Relaxed structures: P42/nmc HfO2(001) on P42/mnm MnF2(100)

4 cells of HfO2(001) on 3 of MnF2(100), with [110] along [010]; the film is strained by −2.1% and −4.1% in the plane and +1.8% along its normal. The learned potential PET-MAD placed the film on the substrate, for up to three pairs of terminations. DFT then relaxed up to 6 Å on each side of the interface, with the rest of the substrate held and the rest of the film rigid, and the same atoms of each slab alone.

The strained slab of P42/nmc HfO2(001) alone (28 Hf and 56 O atoms), relaxed in r2SCAN+rVV10:
84
Lattice="0 4.8354 0 -9.869 0 0 0 0 32" pbc="T T F"
O -8.831 0.033 7.056
O -3.896 0.033 7.057
O -6.361 2.451 7.056
O -1.427 2.452 7.057
Hf -5.13 1.243 8.043
Hf -0.195 1.243 8.042
Hf -7.597 3.661 8.04
Hf -2.662 3.661 8.04
O -6.359 0.028 9.024
O -1.425 0.029 9.024
O -8.821 2.444 9.024
O -3.886 2.444 9.024
O -8.825 0.026 9.715
O -3.891 0.027 9.716
O -6.353 2.444 9.715
O -1.419 2.445 9.715
Hf -7.599 1.244 10.722
Hf -2.664 1.245 10.723
Hf -5.132 3.662 10.729
Hf -0.197 3.662 10.729
O -6.364 0.039 11.76
O -1.429 0.038 11.76
O -8.827 2.454 11.759
O -3.893 2.454 11.76
O -8.832 0.036 12.333
O -3.897 0.036 12.333
O -6.36 2.458 12.333
O -1.426 2.457 12.333
Hf -5.139 1.238 13.376
Hf -0.204 1.238 13.376
Hf -7.606 3.655 13.376
Hf -2.671 3.655 13.376
O -6.37 0.027 14.439
O -1.436 0.027 14.439
O -8.837 2.445 14.439
O -3.903 2.445 14.439
O -8.838 0.026 14.937
O -3.903 0.026 14.937
O -6.37 2.443 14.937
O -1.436 2.443 14.937
Hf -7.607 1.236 16
Hf -2.672 1.236 16
Hf -5.139 3.653 16
Hf -0.205 3.653 16
O -6.371 0.029 17.063
O -1.437 0.029 17.063
O -8.838 2.447 17.063
O -3.904 2.447 17.063
O -8.839 0.029 17.56
O -3.904 0.029 17.56
O -6.372 2.446 17.56
O -1.437 2.446 17.56
Hf -5.139 1.238 18.623
Hf -0.204 1.238 18.623
Hf -7.606 3.655 18.623
Hf -2.671 3.655 18.623
O -6.366 0.023 19.666
O -1.432 0.023 19.666
O -8.834 2.441 19.666
O -3.899 2.441 19.666
O -8.834 0.025 20.241
O -3.9 0.025 20.241
O -6.367 2.442 20.241
O -1.433 2.442 20.241
Hf -7.61 1.24 21.274
Hf -2.675 1.24 21.274
Hf -5.143 3.658 21.274
Hf -0.208 3.658 21.274
O -6.358 0.048 22.287
O -1.423 0.048 22.287
O -8.825 2.466 22.287
O -3.89 2.466 22.287
O -8.822 0.049 22.977
O -3.887 0.049 22.977
O -6.354 2.467 22.977
O -1.42 2.467 22.977
Hf -5.123 1.256 23.961
Hf -0.189 1.256 23.961
Hf -7.59 3.674 23.961
Hf -2.656 3.674 23.961
O -6.361 0.053 24.953
O -1.427 0.053 24.953
O -8.829 2.47 24.953
O -3.894 2.47 24.953
